Relaxed crystal structures

MgHf2RhPt2Sb3 (P3m1), relaxed in r2SCAN:
{"group": "P3m1", "cell": {"a": 4.465, "c": 10.933}, "sites": [["Mg", "1a", 0, 0, 0], ["Hf", "1c", "2/3", "1/3", 0.3413], ["Hf", "1b", "1/3", "2/3", 0.6725], ["Pt", "1a", 0, 0, 0.264], ["Rh", "1c", "2/3", "1/3", 0.5866], ["Pt", "1b", "1/3", "2/3", 0.9162], ["Sb", "1a", 0, 0, 0.5126], ["Sb", "1c", "2/3", "1/3", 0.8389], ["Sb", "1b", "1/3", "2/3", 0.1651]]}

MgHf2RhPd2Sb3 (P3m1), relaxed in r2SCAN:
{"group": "P3m1", "cell": {"a": 4.458, "c": 10.924}, "sites": [["Mg", "1a", 0, 0, 0], ["Hf", "1c", "2/3", "1/3", 0.3416], ["Hf", "1b", "1/3", "2/3", 0.6736], ["Pd", "1a", 0, 0, 0.2638], ["Rh", "1c", "2/3", "1/3", 0.5848], ["Pd", "1b", "1/3", "2/3", 0.9192], ["Sb", "1a", 0, 0, 0.5109], ["Sb", "1c", "2/3", "1/3", 0.8375], ["Sb", "1b", "1/3", "2/3", 0.1691]]}

MgHf2CoNi2Sb3 (P3m1), relaxed in r2SCAN:
{"group": "P3m1", "cell": {"a": 4.276, "c": 10.48}, "sites": [["Mg", "1a", 0, 0, 0], ["Hf", "1c", "2/3", "1/3", 0.3413], ["Hf", "1b", "1/3", "2/3", 0.6734], ["Ni", "1a", 0, 0, 0.2622], ["Co", "1c", "2/3", "1/3", 0.5854], ["Ni", "1b", "1/3", "2/3", 0.9165], ["Sb", "1a", 0, 0, 0.5093], ["Sb", "1c", "2/3", "1/3", 0.8406], ["Sb", "1b", "1/3", "2/3", 0.1662]]}

MgHf2CoNi2Sb2As (P3m1), relaxed in r2SCAN:
{"group": "P3m1", "cell": {"a": 4.208, "c": 10.394}, "sites": [["Mg", "1a", 0, 0, 0], ["Hf", "1c", "2/3", "1/3", 0.3543], ["Hf", "1b", "1/3", "2/3", 0.693], ["Ni", "1a", 0, 0, 0.273], ["Co", "1c", "2/3", "1/3", 0.604], ["Ni", "1b", "1/3", "2/3", 0.9267], ["Sb", "1a", 0, 0, 0.5242], ["As", "1c", "2/3", "1/3", 0.8491], ["Sb", "1b", "1/3", "2/3", 0.1752]]}

MgHf2Co2CuSb3 (P3m1), relaxed in r2SCAN:
{"group": "P3m1", "cell": {"a": 4.269, "c": 10.658}, "sites": [["Mg", "1a", 0, 0, 0], ["Hf", "1c", "2/3", "1/3", 0.3193], ["Hf", "1b", "1/3", "2/3", 0.6448], ["Co", "1a", 0, 0, 0.2446], ["Co", "1c", "2/3", "1/3", 0.5676], ["Cu", "1b", "1/3", "2/3", 0.9012], ["Sb", "1a", 0, 0, 0.4832], ["Sb", "1c", "2/3", "1/3", 0.8137], ["Sb", "1b", "1/3", "2/3", 0.1549]]}

Mg2Hf3TiCo2Ni4Sb6 (P3m1), relaxed in r2SCAN:
{"group": "P3m1", "cell": {"a": 4.255, "c": 20.852}, "sites": [["Mg", "1a", 0, 0, 0], ["Sb", "1b", "1/3", "2/3", 0.0834], ["Ni", "1a", 0, 0, 0.1318], ["Hf", "1c", "2/3", "1/3", 0.1718], ["Sb", "1a", 0, 0, 0.2563], ["Co", "1c", "2/3", "1/3", 0.2948], ["Hf", "1b", "1/3", "2/3", 0.3394], ["Sb", "1c", "2/3", "1/3", 0.4235], ["Ni", "1b", "1/3", "2/3", 0.4618], ["Mg", "1a", 0, 0, 0.5044], ["Sb", "1b", "1/3", "2/3", 0.5876], ["Ni", "1a", 0, 0, 0.6363], ["Hf", "1c", "2/3", "1/3", 0.6758], ["Sb", "1a", 0, 0, 0.7617], ["Co", "1c", "2/3", "1/3", 0.798], ["Ti", "1b", "1/3", "2/3", 0.84], ["Sb", "1c", "2/3", "1/3", 0.9202], ["Ni", "1b", "1/3", "2/3", 0.9567]]}

MgHf2CoNi2Sb3 (I-4m2), relaxed in r2SCAN:
{"group": "I-4m2", "cell": {"a": 4.279, "c": 18.133}, "sites": [["Mg", "2a", 0, 0, 0], ["Hf", "4e", 0, 0, 0.3323], ["Co", "2d", 0, 0.5, 0.75], ["Ni", "4f", 0, 0.5, 0.0874], ["Sb", "2b", 0, 0, 0.5], ["Sb", "4e", 0, 0, 0.1662]]}

MgHf2CoNi2Sb3 (Pnma), relaxed in r2SCAN:
{"group": "Pnma", "cell": {"a": 6.97, "b": 12.551, "c": 7.351}, "sites": [["Mg", "4c", 0.0094, 0.25, 0.7234], ["Hf", "8d", 0.0062, 0.5873, 0.7166], ["Co", "4c", 0.1297, 0.25, 0.081], ["Ni", "8d", 0.1146, 0.5784, 0.0676], ["Sb", "4c", 0.7608, 0.25, 0.0886], ["Sb", "8d", 0.7478, 0.584, 0.1015]]}

MgHf2CoNi2Sb3 (Cm), relaxed in r2SCAN:
{"group": "Cm", "cell": {"a": 14.242, "b": 4.266, "c": 6.048, "beta": 115.45}, "sites": [["Mg", "2a", 0, 0, 0], ["Hf", "2a", 0.3291, 0, 0.3231], ["Hf", "2a", 0.6656, 0, 0.6661], ["Co", "2a", 0.1706, 0, 0.9116], ["Ni", "2a", 0.4973, 0, 0.2575], ["Ni", "2a", 0.828, 0, 0.5694], ["Sb", "2a", -0.0011, 0, 0.5017], ["Sb", "2a", 0.3347, 0, 0.8322], ["Sb", "2a", 0.6598, 0, 0.1557]]}
